Relaxed surfaces of Sr2Pd2Bi3 (Cmcm)

Miller indices refer to the conventional cell with roughly a = 4.9 Å, b = 22.0 Å, c = 7.4 Å. A slab's termination, or an adsorbate's site, needn't be the most stable one. Unless it was free, the lattice is the bulk crystal's, which may come from another functional.

A (021) slab with H added as an adsorbate (12 Bi, 1 H, 8 Pd and 8 Sr atoms), relaxed in RPBE with the first 20 atoms held:
29
Lattice="4.972 0 0 -2.486 13.4145 0 0 0 26.9155" pbc="T T F"
Bi 0 2.932 6.597
Sr 2.486 0.637 6.707
Sr 2.486 5.039 7.619
Bi 0 7.761 7.611
Bi 2.486 11.835 8.255
Pd 0 10.303 8.649
Pd 0 1.166 8.87
Pd 0 12.894 9.589
Sr 2.486 8.587 10.047
Bi 2.486 2.205 10.138
Bi 0 5.816 10.107
Pd 0 2.928 11.459
Bi 0 10.66 11.587
Sr 2.486 13.232 11.845
Sr 2.486 5.065 12.571
Bi 0 7.636 12.828
Pd 2.486 1.954 12.956
Bi 0 2.677 14.278
Bi 0 12.48 14.309
Sr 2.486 9.71 14.369
Pd 0 5.384 14.852
Pd 2.486 3.641 15.656
Pd 0 8.011 15.763
Bi 2.486 6.51 16.158
H 2.486 2.028 16.26
Bi 0 10.575 16.812
Sr 2.486 13.389 16.848
Sr 0 4.376 17.754
Bi 2.486 2.023 18.282

A (021) slab with H added as an adsorbate (12 Bi, 1 H, 8 Pd and 8 Sr atoms), relaxed in RPBE with the first 20 atoms held:
29
Lattice="4.972 0 0 -2.486 13.4145 0 0 0 26.9155" pbc="T T F"
Bi 0 2.932 6.597
Sr 2.486 0.637 6.707
Sr 2.486 5.039 7.619
Bi 0 7.761 7.611
Bi 2.486 11.835 8.255
Pd 0 10.303 8.649
Pd 0 1.166 8.87
Pd 0 12.894 9.589
Sr 2.486 8.587 10.047
Bi 2.486 2.205 10.138
Bi 0 5.816 10.107
Pd 0 2.928 11.459
Bi 0 10.66 11.587
Sr 2.486 13.232 11.845
Sr 2.486 5.065 12.571
Bi 0 7.636 12.828
Pd 2.486 1.954 12.956
Bi 0 2.677 14.278
Bi 0 12.48 14.309
Sr 2.486 9.71 14.369
Pd 0.004 5.403 14.815
Pd 2.494 3.74 15.57
Pd -0.007 7.987 15.767
Bi 2.477 6.491 16.179
Bi 0.005 10.524 16.827
Sr 2.474 13.078 16.815
Sr -0.017 4.256 17.645
Bi 2.487 1.868 17.754
H 3.02 2.954 19.187

A (021) slab with H added as an adsorbate (12 Bi, 1 H, 8 Pd and 8 Sr atoms), relaxed in RPBE with the first 20 atoms held:
29
Lattice="4.972 0 0 -2.486 13.4145 0 0 0 26.9155" pbc="T T F"
Bi 0 2.932 6.597
Sr 2.486 0.637 6.707
Sr 2.486 5.039 7.619
Bi 0 7.761 7.611
Bi 2.486 11.835 8.255
Pd 0 10.303 8.649
Pd 0 1.166 8.87
Pd 0 12.894 9.589
Sr 2.486 8.587 10.047
Bi 2.486 2.205 10.138
Bi 0 5.816 10.107
Pd 0 2.928 11.459
Bi 0 10.66 11.587
Sr 2.486 13.232 11.845
Sr 2.486 5.065 12.571
Bi 0 7.636 12.828
Pd 2.486 1.954 12.956
Bi 0 2.677 14.278
Bi 0 12.48 14.309
Sr 2.486 9.71 14.369
Pd -0.004 5.408 14.824
Pd 2.477 3.705 15.557
Pd -0.006 7.998 15.772
Bi 2.48 6.458 16.156
Sr 2.46 13.394 16.698
H 2.865 10.787 16.75
Bi -0.117 10.476 16.903
Sr -0.021 4.264 17.711
Bi 2.46 1.975 17.866

A (021) slab (12 Bi, 8 Pd and 8 Sr atoms), relaxed in RPBE with the first 20 atoms held:
28
Lattice="4.972 0 0 -2.486 13.4145 0 0 0 26.9155" pbc="T T F"
Bi 0 2.932 6.597
Sr 2.486 0.637 6.707
Sr 2.486 5.039 7.619
Bi 0 7.761 7.611
Bi 2.486 11.835 8.255
Pd 0 10.303 8.649
Pd 0 1.166 8.87
Pd 0 12.894 9.589
Sr 2.486 8.587 10.047
Bi 2.486 2.205 10.138
Bi 0 5.816 10.107
Pd 0 2.928 11.459
Bi 0 10.66 11.587
Sr 2.486 13.232 11.845
Sr 2.486 5.065 12.571
Bi 0 7.636 12.828
Pd 2.486 1.954 12.956
Bi 0 2.677 14.278
Bi 0 12.48 14.309
Sr 2.486 9.71 14.369
Pd 0.001 5.402 14.818
Pd 2.487 3.707 15.538
Pd -0.003 7.995 15.754
Bi 2.483 6.448 16.158
Bi -0.002 10.534 16.803
Sr 2.483 13.245 16.812
Sr -0.002 4.243 17.704
Bi 2.484 1.95 17.824

A (112) slab (24 Bi, 16 Pd and 16 Sr atoms), relaxed in r2SCAN+rVV10:
56
Lattice="11.0228 0 0 -2.1348 11.9978 0 0 0 25.8938" pbc="T T F"
Bi 9.257 4.341 7.681
Bi 6.551 0.473 8.177
Bi -0.094 10.782 8.231
Sr 10.158 1.012 8.265
Pd 5.304 9.917 8.266
Sr 6.487 6.24 8.358
Bi 7.993 9.426 8.396
Sr 0.037 7.44 8.578
Bi 1.073 4.065 8.916
Sr 3.46 1.73 9.079
Bi 3.502 8.082 9.141
Pd 7.541 2.954 9.271
Pd 3.555 5.315 9.269
Pd 2.623 10.748 9.411
Pd 5.969 1.224 10.768
Bi 5.458 4.052 10.878
Pd 5.042 6.916 11.142
Bi 7.796 7.831 11.086
Sr 5.449 10.292 11.144
Sr 9.298 4.776 11.246
Bi 8.868 1.431 11.385
Sr -1.338 10.953 11.438
Bi 1.051 2.354 11.542
Pd 2.805 8.814 11.777
Bi -0.023 7.891 11.925
Sr 2.363 5.464 12.029
Bi 2.19 11.557 12.143
Pd 3.792 2.391 12.415
Pd 5.096 5.074 13.479
Bi 4.563 7.906 13.751
Sr 6.525 2.002 13.865
Bi 6.776 11.572 13.968
Pd 3.948 10.649 14.117
Bi 7.837 5.111 14.352
Bi 0.02 6.034 14.508
Sr 8.091 8.51 14.456
Sr -0.41 2.689 14.648
Pd 3.846 0.55 14.752
Sr 1.304 9.171 14.75
Bi -1.042 11.633 14.808
Bi 3.43 3.414 15.015
Pd 2.919 6.242 15.126
Pd 4.131 8.715 16.483
Pd 5.333 2.15 16.625
Pd 1.347 4.512 16.622
Sr 5.428 5.735 16.815
Bi 3.251 11.381 16.753
Bi 7.815 3.4 16.978
Sr 8.851 0.025 17.316
Sr 2.401 1.226 17.535
Bi -1.24 10.037 17.498
Sr 9.753 6.453 17.629
Pd 1.449 9.547 17.627
Bi 2.337 6.992 17.717
Bi 6.848 8.681 17.663
Bi -0.369 3.125 18.213

A (021) slab (12 Bi, 8 Pd and 8 Sr atoms), relaxed in r2SCAN+rVV10:
28
Lattice="4.851 0 0 -2.4255 13.0384 0 0 0 26.6295" pbc="T T F"
Sr 2.425 0.512 7.927
Bi 0 2.8 7.907
Sr 2.425 4.912 8.796
Bi 0 7.552 8.817
Bi 2.425 11.458 9.428
Pd 0 10.027 9.86
Pd 0 1.089 10.135
Pd 0 12.539 10.797
Bi 0 5.615 11.24
Sr 2.425 8.329 11.231
Bi 2.425 2.172 11.271
Pd 0 2.832 12.598
Bi 0 10.351 12.724
Sr 2.425 12.829 12.991
Sr 2.425 4.906 13.639
Bi 0 7.385 13.906
Pd 2.425 1.865 14.032
Bi 0 2.525 15.358
Sr 2.425 9.407 15.399
Bi 0 12.12 15.39
Pd 0 5.197 15.833
Pd 2.425 3.608 16.495
Pd 0 7.708 16.77
Bi 2.425 6.277 17.202
Bi 0 10.184 17.812
Sr 2.425 12.823 17.833
Bi 2.425 1.897 18.723
Sr 0 4.185 18.702

A (131) slab (30 Bi, 20 Pd and 20 Sr atoms), relaxed in r2SCAN+rVV10 with the first 18 atoms held:
70
Lattice="8.8267 0 0 3.999 12.3521 0 0 0 35.1392" pbc="T T F"
Pd 8.53 5.57 15.202
Bi 1.54 3.509 15.425
Bi 5.954 4.854 16.186
Pd 7.791 2.793 16.409
Sr 4.621 1.563 16.653
Bi 5.957 11.766 16.761
Bi 9.038 7.815 16.855
Sr 11.7 10.435 17.013
Pd 3.377 4.38 17.306
Pd 1.45 1.988 17.833
Sr 5.954 8.286 18.126
Bi 8.616 10.906 18.284
Bi 2.869 6.954 18.378
Sr 9.034 4.806 18.486
Pd 5.864 3.575 18.73
Bi 7.701 1.514 18.953
Bi 3.288 2.86 19.714
Pd 5.125 0.799 19.937
Bi 6.341 5.599 8.432
Bi 7.553 2.844 9.02
Bi 11.531 8.848 9.55
Sr 9.664 5.821 9.65
Pd 4.136 6.508 9.753
Sr 4.301 2.887 9.994
Sr 11.221 12.193 10.695
Bi 1.085 2.626 10.982
Bi 7.869 11.621 10.956
Pd 6.68 6 11.092
Sr 5.815 8.832 11.308
Pd 9.413 9.407 11.413
Pd 2.402 7.386 11.887
Bi 4.19 5.429 12.225
Bi 8.611 6.999 12.791
Pd 10.335 4.745 12.86
Sr 7.352 3.589 12.983
Bi 4.777 1.37 13.122
Bi 11.8 9.91 13.117
Sr 1.553 0.375 13.467
Pd 6.092 6.435 13.912
Pd 4.076 3.828 14.447
Sr 8.634 10.318 14.373
Bi 7.304 0.547 14.746
Bi 5.501 9.072 14.814
Sr 2.89 6.829 15.016
Sr 5.937 11.892 20.123
Bi 3.326 9.648 20.325
Bi 6.35 5.821 20.393
Pd 9.578 2.541 20.692
Sr 9.019 8.403 20.766
Pd 11.562 12.286 21.227
Sr 3.274 5.994 21.672
Bi 8.878 4.999 22.017
Bi 5.854 8.811 22.023
Sr 6.302 2.78 22.157
Pd 3.319 1.624 22.28
Bi 9.042 11.721 22.348
Bi 0.637 0.939 22.914
Pd 6.424 11.335 23.252
Pd 8.24 9.313 23.727
Sr 11.839 9.889 23.831
Pd 6.975 0.368 24.047
Bi 3.743 3.743 24.158
Bi 9.784 7.099 24.183
Sr 6.432 6.528 24.444
Sr 9.353 3.482 25.145
Pd 4.691 12.213 25.387
Sr 3.99 0.547 25.49
Bi 6.122 9.873 25.59
Bi 6.101 3.524 26.119
Bi 7.314 0.77 26.707

A (191) slab (36 Bi, 24 Pd and 24 Sr atoms), relaxed in r2SCAN+rVV10:
84
Lattice="8.8267 0 0 3.1702 21.171 0 0 0 27.0264" pbc="T T F"
Bi 5.624 0.947 7.685
Bi 4.211 16.86 8.044
Sr 11.715 19.984 7.994
Bi 3.221 10.342 8.172
Sr 6.536 11.118 8.294
Bi 6.62 14.615 8.334
Pd 3.058 0.026 8.435
Pd 3.836 2.701 8.751
Sr 7.103 4.134 8.893
Bi 6.879 7.79 8.908
Bi 1.105 1.839 8.968
Sr 3.438 13.767 9.156
Pd 8.659 19.952 9.384
Pd 1.811 4.363 9.526
Bi 9.059 13.181 9.465
Sr 9.13 16.645 9.664
Pd 7.417 0.987 9.83
Bi 9.482 6.729 9.833
Bi 6.067 18.882 9.794
Sr 3.806 7.588 10.222
Pd 3.199 17.774 10.418
Pd 5.724 16.192 10.477
Pd 4.235 20.786 10.641
Sr 9.81 10.363 10.893
Bi 4.266 10.994 10.924
Bi 4.26 4.275 10.962
Sr 4.208 0.856 11.107
Bi 10.449 19.759 11.444
Sr 6.622 13.171 11.861
Pd 7.9 18.618 11.884
Bi 6.929 2.77 12.032
Bi 6.81 9.587 12.031
Pd 9.722 14.253 11.967
Bi 3.582 15.433 12.149
Sr 1.183 4.051 12.409
Sr 6.866 6.342 12.403
Pd 10.297 17.078 12.649
Pd 3.118 12.761 12.696
Bi 9.952 7.705 12.926
Bi 7.703 16.074 12.874
Sr 4.731 18.489 13.031
Bi 1.538 0.75 13.218
Bi 3.794 6.232 13.809
Sr 3.772 9.664 13.995
Bi 7.377 20.448 14.101
Bi 9.626 12.079 14.152
Pd 5.384 15.392 14.33
Pd 7.031 11.075 14.377
Sr 7.293 0.641 14.624
Sr 4.149 2.931 14.617
Bi 4.92 12.72 14.877
Bi 7.23 4.212 14.994
Bi 10.519 18.566 14.996
Pd 9.429 9.535 15.143
Pd 7.607 13.9 15.059
Sr 10.706 14.982 15.165
Bi 6.88 8.394 15.582
Sr 1.124 6.126 15.92
Bi 1.072 2.707 16.065
Bi 4.236 17.159 16.103
Sr 7.519 17.79 16.134
Pd 4.267 7.367 16.386
Pd 2.779 11.961 16.55
Pd 5.303 10.379 16.608
Sr 4.696 20.565 16.804
Bi 4.677 0.254 17.194
Pd 6.741 5.995 17.197
Bi 2.435 9.271 17.233
Sr 8.199 11.508 17.362
Pd 3.521 2.619 17.5
Pd 8.67 8.201 17.642
Bi 8.27 14.973 17.562
Sr 5.064 14.386 17.871
Sr 7.055 2.848 18.133
Bi 4.227 5.143 18.059
Bi 10.45 20.363 18.118
Pd 1.496 4.281 18.275
Pd 2.274 6.956 18.592
Bi 10.709 13.538 18.693
Sr 10.793 17.036 18.732
Bi 5.281 17.812 18.855
Sr 5.614 8.169 19.032
Bi 4.291 11.293 18.983
Bi 8.534 6.036 19.341

A (132) slab (36 Bi, 24 Pd and 24 Sr atoms), relaxed in r2SCAN+rVV10:
84
Lattice="12.1863 0 0 5.793 11.6193 0 0 0 31.1978" pbc="T T F"
Bi 4.946 6.994 7.714
Sr 8.13 6.431 8.009
Bi 11.507 6.427 8.081
Sr 14.234 8.325 8.715
Bi 16.036 11.291 8.654
Pd 0.692 0.193 8.89
Bi 7.2 3.041 8.944
Sr 4.826 0.484 9.006
Pd 10.758 8.857 9.217
Bi 8.105 9.639 9.201
Bi 1.928 2.498 9.424
Pd 5.372 9.13 9.364
Sr 10.58 3.159 9.55
Pd 8.034 0.702 10.08
Sr 4.37 4.872 10.201
Bi 13.228 5.535 10.466
Bi 7.635 5.289 11.106
Pd 15.265 10.172 11.083
Bi 12.395 10.102 11.195
Pd 7.249 8.205 11.516
Pd 9.561 10.184 11.489
Sr 10.47 7.11 11.592
Sr 6.291 11.149 11.731
Bi 3.34 1.381 11.941
Bi 4.443 7.987 11.92
Pd 13.756 7.854 12.131
Bi 9.809 1.187 12.322
Sr 6.594 2.198 12.487
Sr 12.722 3.463 13.045
Bi 9.515 4.379 13.411
Bi 3.757 4.296 13.63
Pd 11.352 9.304 13.683
Bi 8.507 9.087 13.874
Sr 6.625 6.038 14.235
Pd 5.702 8.997 14.185
Sr 14.657 10.024 14.266
Pd 15.512 7.001 14.373
Bi 12.683 7.037 14.606
Bi 11.668 0.254 14.835
Pd 9.851 6.866 14.807
Bi 6.038 0.052 15.194
Sr 2.774 1.054 15.28
Sr 8.812 2.283 15.917
Bi 5.548 3.285 16.003
Bi 12.105 3.083 16.363
Pd 7.528 8.09 16.391
Bi 4.696 7.919 16.592
Pd 14.053 7.956 16.825
Sr 2.722 4.933 16.931
Pd 11.677 5.959 17.013
Sr 10.754 8.918 16.963
Bi 8.872 5.87 17.324
Pd 6.027 5.652 17.514
Bi 13.622 10.661 17.567
Bi 7.864 10.577 17.787
Sr 16.843 11.493 18.153
Sr 4.992 1.139 18.711
Bi 1.777 2.15 18.876
Pd 3.623 7.102 19.067
Bi 8.246 1.956 19.257
Bi 12.936 6.969 19.278
Sr 11.088 3.808 19.467
Sr 6.909 7.847 19.606
Pd 7.818 4.772 19.709
Pd 10.13 6.751 19.682
Bi 4.984 4.855 20.003
Pd 14.3 4.784 20.115
Bi 9.744 9.667 20.092
Bi 16.337 9.421 20.732
Sr 13.009 10.084 20.997
Pd 3.552 2.635 21.118
Sr 1.006 0.179 21.648
Bi 9.658 0.84 21.774
Pd 12.007 5.827 21.833
Bi 9.274 5.317 21.997
Pd 6.621 6.1 21.981
Sr 6.76 2.853 22.192
Bi 4.386 0.297 22.253
Pd 10.894 3.144 22.307
Bi 13.529 3.666 22.544
Sr 15.331 6.632 22.483
Bi 5.872 8.529 23.117
Sr 9.249 8.525 23.189
Bi 12.433 7.962 23.484

A (130) slab (18 Bi, 12 Pd and 12 Sr atoms), relaxed in r2SCAN+rVV10 with the first 16 atoms held:
42
Lattice="7.3742 0 0 0 12.9833 0 0 0 27.532" pbc="T T F"
Sr 5.531 8.347 11.718
Sr 1.844 12.792 11.797
Bi 1.844 9.25 12.328
Bi 3.94 5.483 12.708
Bi 7.122 5.483 12.708
Pd 4.043 10.645 13.273
Pd 7.019 10.645 13.273
Sr 5.531 2.171 13.395
Sr 1.844 3.266 14.137
Pd 0.355 7.776 14.259
Pd 3.332 7.776 14.259
Bi 0.252 12.938 14.824
Bi 3.435 12.938 14.824
Bi 5.531 9.171 15.204
Sr 5.531 5.628 15.735
Sr 1.844 10.074 15.814
Sr 5.531 11.173 7.908
Bi 1.844 12.197 8.422
Bi 3.999 8.222 8.531
Bi 7.062 8.222 8.531
Sr 5.531 5.195 9.377
Pd 4.023 0.291 9.697
Pd 7.038 0.291 9.697
Pd 0.384 10.453 10.117
Pd 3.304 10.453 10.117
Sr 1.844 6.329 10.246
Bi 0.293 2.821 10.553
Bi 3.394 2.821 10.553
Bi 5.531 11.735 11.293
Bi 1.844 6.686 16.239
Bi 3.98 2.616 16.979
Bi 7.081 2.616 16.979
Sr 5.531 12.092 17.286
Pd 4.071 7.968 17.415
Pd 6.991 7.968 17.415
Pd 0.336 5.146 17.835
Pd 3.351 5.146 17.835
Sr 1.844 0.243 18.155
Bi 0.312 10.199 19.001
Bi 3.375 10.199 19.001
Bi 5.531 6.224 19.11
Sr 1.844 7.248 19.624

A (151) slab (24 Bi, 16 Pd and 16 Sr atoms), relaxed in r2SCAN+rVV10:
56
Lattice="8.8267 0 0 -2.1618 14.774 0 0 0 27.1384" pbc="T T F"
Bi 0.752 8.767 7.991
Bi 8.157 1.635 8.585
Bi 6.582 12.188 8.799
Sr 0.951 4.985 9.01
Bi 3.354 7.746 9.009
Sr 3.384 11.254 9.108
Pd 6.386 3.548 9.254
Sr 0.203 14.405 9.269
Sr 6.488 8.662 9.456
Pd 5.623 0.837 9.574
Pd 4.395 5.374 9.574
Bi 3.699 2.765 9.699
Bi 0.258 11.071 10.18
Pd 5.946 14.388 10.523
Pd 1.121 2.069 10.65
Bi 6.936 5.653 10.923
Bi 3.365 13.754 11.574
Pd 3.621 0.977 11.817
Sr 0.74 8.15 11.752
Sr 6.902 2.289 11.928
Bi 3.848 9.421 11.863
Bi 0.843 4.407 12.345
Sr 6.447 11.602 12.281
Sr 3.86 5.888 12.4
Pd 0.785 12.905 12.38
Bi 1.063 0.12 12.655
Bi 6.549 8.282 13.248
Pd 3.328 11.72 13.524
Pd 5.174 14.171 13.615
Bi 4.115 2.835 13.891
Bi 0.774 10.997 14.483
Sr 6.804 5.229 14.739
Bi 0.994 6.71 14.794
Pd -1.109 12.986 14.758
Sr 2.055 14.289 14.857
Sr 3.762 8.828 15.21
Bi 6.816 1.696 15.275
Pd 7.042 10.14 15.321
Sr 1.097 2.967 15.386
Bi 5.137 12.137 15.565
Bi 3.728 5.464 16.215
Pd 0.717 9.048 16.489
Pd 2.556 11.503 16.616
Bi 1.579 0.046 16.958
Bi 6.965 8.352 17.439
Pd 6.268 5.743 17.564
Pd 5.041 10.28 17.564
Sr 4.176 2.455 17.682
Pd 4.277 7.569 17.885
Sr -0.528 11.486 17.87
Sr 5.118 14.637 18.031
Bi 7.31 3.371 18.13
Sr 0.886 6.132 18.129
Bi 1.92 13.704 18.34
Bi 2.507 9.483 18.553
Bi 1.085 2.35 19.147

A (010) slab (6 Bi, 4 Pd and 4 Sr atoms), relaxed in r2SCAN+rVV10 with the first 8 atoms held:
14
Lattice="4.851 0 0 0 7.3742 0 0 0 24.8302" pbc="T T F"
Sr 0 5.531 10.552
Pd 2.425 0.355 11.503
Pd 2.425 3.332 11.503
Bi 0 1.844 11.642
Bi 2.425 5.531 13.188
Pd 0 4.043 13.327
Pd 0 7.019 13.327
Sr 2.425 1.844 14.278
Sr 0 1.844 8.14
Bi 2.425 4.004 8.753
Bi 2.425 7.057 8.753
Bi 0 0.317 16.077
Bi 0 3.37 16.077
Sr 2.425 5.531 16.691

A (171) slab (30 Bi, 20 Pd and 20 Sr atoms), relaxed in r2SCAN+rVV10:
70
Lattice="8.8267 0 0 0.5042 17.7994 0 0 0 27.8115" pbc="T T F"
Bi 7.971 9.159 7.745
Sr 4.91 8.069 8.3
Bi 7.299 13.018 8.354
Sr 1.66 11.064 8.641
Bi 1.642 7.725 8.814
Bi 8.189 2.323 8.979
Pd 4.752 12.153 9.276
Pd 5.564 14.845 9.345
Sr 8.918 16.302 9.294
Bi 1.995 1.22 9.751
Bi 2.853 14.053 9.753
Pd 7.174 10.723 9.914
Pd 3.6 16.627 9.958
Sr 1.956 4.692 10.164
Sr 5.103 2.036 10.416
Bi 5.234 5.504 10.36
Pd 9.096 13.142 10.462
Sr 7.838 7.643 11.025
Bi 4.646 10.018 10.983
Pd 2.106 8.876 11.358
Bi 6.121 16.618 11.351
Pd 2.746 11.92 11.519
Bi 7.838 4.268 11.604
Sr 6.103 13.174 11.8
Bi 9.058 10.797 11.987
Pd 4.67 7.522 12.335
Sr 8.186 1.108 12.508
Bi 8.868 15.19 12.494
Bi 2.371 2.576 12.84
Sr 3.029 16.686 12.825
Pd 6.546 9.97 12.905
Bi 2.083 6.808 13.304
Sr 5.103 4.549 13.632
Pd 9.004 8.692 13.821
Bi 3.358 13.406 13.831
Bi 5.144 1.091 13.981
Pd 8.325 5.805 13.99
Sr 3.399 9.947 14.18
Bi 6.419 7.688 14.508
Pd 1.956 4.526 14.907
Bi 6.131 11.921 14.971
Sr 5.978 15.61 14.986
Sr 9.143 13.389 15.303
Bi 8.965 17.106 15.318
Pd 3.832 6.975 15.477
Bi 8.271 3.7 15.824
Sr 2.399 1.323 16.011
Bi 0.664 10.228 16.207
Pd 5.756 2.577 16.292
Pd 6.396 5.621 16.454
Bi 2.886 15.678 16.461
Bi 3.856 4.479 16.829
Sr 0.664 6.854 16.786
Pd 8.232 1.355 17.349
Sr 3.399 12.46 17.395
Bi 3.268 8.993 17.451
Sr 6.546 9.805 17.647
Pd 1.328 3.774 17.898
Pd 5.407 15.669 17.853
Bi 5.65 0.443 18.059
Bi 6.507 13.277 18.06
Pd 3.75 2.344 18.536
Sr 8.915 15.994 18.517
Pd 3.442 17.451 18.466
Bi 9.14 12.174 18.832
Bi 6.86 6.772 18.997
Sr 6.842 3.432 19.17
Bi 1.203 1.479 19.458
Sr 3.593 6.428 19.511
Bi 0.532 5.338 20.066

A (041) slab (18 Bi, 12 Pd and 12 Sr atoms), relaxed in r2SCAN+rVV10:
42
Lattice="4.851 0 0 -2.4255 18.252 0 0 0 30.3329" pbc="T T F"
Bi -0.001 4.85 7.696
Sr 2.425 6.963 8.469
Sr 2.425 2.74 8.595
Bi -0.001 8.557 10.181
Pd 0 4.037 10.395
Bi -0.001 1.288 10.731
Bi -0.001 15.63 11.267
Bi 2.426 5.325 11.393
Pd 2.424 0.026 11.569
Pd 2.426 2.682 11.68
Sr 2.424 13.263 11.852
Bi -0.001 11.003 11.994
Pd 0.001 6.543 12.204
Sr 2.425 8.757 12.543
Sr 2.425 17.083 13.369
Sr 0 3.706 13.639
Pd 2.425 5.989 14.057
Bi -0.002 14.416 14.147
Bi 2.425 1.266 14.182
Pd 0.001 9.884 14.586
Bi 0 7.174 14.886
Bi 2.426 11.078 15.447
Pd 2.425 8.368 15.747
Bi 2.428 3.836 16.186
Bi 0 16.986 16.151
Pd 0.001 12.263 16.276
Sr 2.425 14.546 16.694
Sr 0.001 1.169 16.964
Sr 0.001 9.495 17.79
Pd 2.424 11.709 18.129
Bi 2.427 7.249 18.338
Sr 0.001 4.989 18.481
Pd 0 15.57 18.653
Pd 0.001 18.226 18.764
Bi -0.001 12.927 18.94
Bi 2.427 2.622 19.066
Bi 2.426 16.964 19.602
Pd 2.425 14.215 19.938
Bi 2.426 9.695 20.152
Sr 0 15.512 21.738
Sr 0.001 11.289 21.864
Bi 2.426 13.402 22.637

A (041) slab (30 Bi, 20 Pd and 20 Sr atoms), relaxed in r2SCAN+rVV10:
70
Lattice="4.851 0 0 -2.4255 18.252 0 0 0 39.0215" pbc="T T F"
Bi -0.001 4.597 7.575
Sr 2.425 6.686 8.384
Sr 2.425 2.513 8.498
Bi -0.001 8.351 10.021
Pd -0.002 3.862 10.302
Bi 0 1.099 10.685
Bi 2.423 5.125 11.38
Bi -0.002 15.329 11.512
Pd 2.425 2.458 11.556
Pd 0 18.022 11.554
Bi 0 10.876 11.667
Pd -0.003 6.404 12.046
Sr 2.425 8.689 12.398
Sr 2.425 12.976 12.49
Sr 2.425 16.984 13.419
Sr -0.001 3.569 13.537
Pd 2.426 5.924 14.014
Bi 2.425 1.125 14.083
Pd 0 10.063 14.386
Bi 0 14.525 14.501
Bi 0 7.268 14.65
Bi 2.426 11.07 15.545
Pd 2.426 8.347 15.611
Bi 2.424 3.78 15.937
Pd -0.001 12.334 16.362
Bi -0.001 17.032 16.378
Sr -0.001 1.056 16.881
Sr 2.425 14.681 16.953
Sr 0 9.523 17.635
Sr -0.001 4.794 18.015
Bi 2.426 7.147 18.176
Pd 2.427 11.869 18.206
Bi 2.424 2.228 18.962
Pd -0.001 15.874 18.993
Bi 0.001 13.093 19.064
Pd 2.427 14.295 20.029
Bi 2.424 17.076 19.957
Bi 2.426 9.69 20.06
Pd 2.424 0.048 20.816
Bi 2.424 4.77 20.846
Sr 0.001 7.124 21.007
Sr 0 2.394 21.386
Sr 0.001 10.861 22.14
Sr 0.001 15.488 22.069
Bi 2.427 13.137 22.643
Pd 2.426 17.835 22.659
Bi 2.427 8.137 23.085
Pd 2.425 3.57 23.41
Bi 2.425 0.848 23.477
Bi 0 4.649 24.372
Bi 2.426 15.644 24.521
Pd 0 1.854 24.636
Bi 2.426 10.792 24.938
Pd 2.425 5.993 25.008
Sr 0.001 8.348 25.484
Sr 0.001 13.185 25.602
Sr 0.001 17.193 26.531
Sr 2.426 3.229 26.623
Pd 0.003 5.513 26.975
Bi 0 1.041 27.355
Pd 2.426 9.46 27.465
Pd 2.425 12.147 27.467
Bi 2.428 14.84 27.509
Bi 2.428 6.793 27.641
Bi 0 10.818 28.336
Pd 0.002 8.055 28.72
Bi 0.001 3.566 29.001
Sr 2.426 9.404 30.523
Sr 2.426 5.231 30.637
Bi 0.001 7.321 31.447

A (110) slab (18 Bi, 12 Pd and 12 Sr atoms), relaxed in r2SCAN+rVV10:
42
Lattice="7.3742 0 0 0 11.0228 0 0 0 29.3052" pbc="T T F"
Sr 1.844 1.579 7.812
Sr 5.531 4.687 8.515
Bi 1.844 5.555 8.583
Bi 0.301 9.774 8.829
Bi 3.386 9.774 8.829
Pd 3.983 7.172 9.383
Pd 7.078 7.172 9.383
Bi 3.969 2.12 10.228
Bi 7.093 2.12 10.228
Pd 0.384 4.8 10.88
Pd 3.303 4.8 10.88
Sr 1.844 7.667 11.42
Bi 5.531 6.377 11.498
Sr 5.531 9.995 11.518
Sr 1.844 0.763 12.472
Sr 5.531 3.284 13.084
Bi 1.844 4.527 13.273
Pd 4.023 6.128 13.788
Pd 7.039 6.128 13.788
Bi 0.227 8.915 14.131
Bi 3.461 8.915 14.131
Bi 3.914 1.04 15.174
Bi 7.148 1.04 15.174
Pd 0.336 3.827 15.517
Pd 3.351 3.827 15.517
Bi 5.531 5.428 16.033
Sr 1.844 6.672 16.221
Sr 5.531 9.192 16.833
Bi 1.844 3.578 17.807
Sr 1.844 10.984 17.787
Sr 5.531 2.289 17.885
Pd 4.071 5.156 18.425
Pd 6.99 5.156 18.425
Bi 0.281 7.835 19.078
Bi 3.406 7.835 19.078
Pd 0.296 2.784 19.922
Pd 3.391 2.784 19.922
Bi 3.988 0.181 20.477
Bi 7.073 0.181 20.477
Bi 5.531 4.401 20.722
Sr 1.844 5.269 20.79
Sr 5.531 8.376 21.493
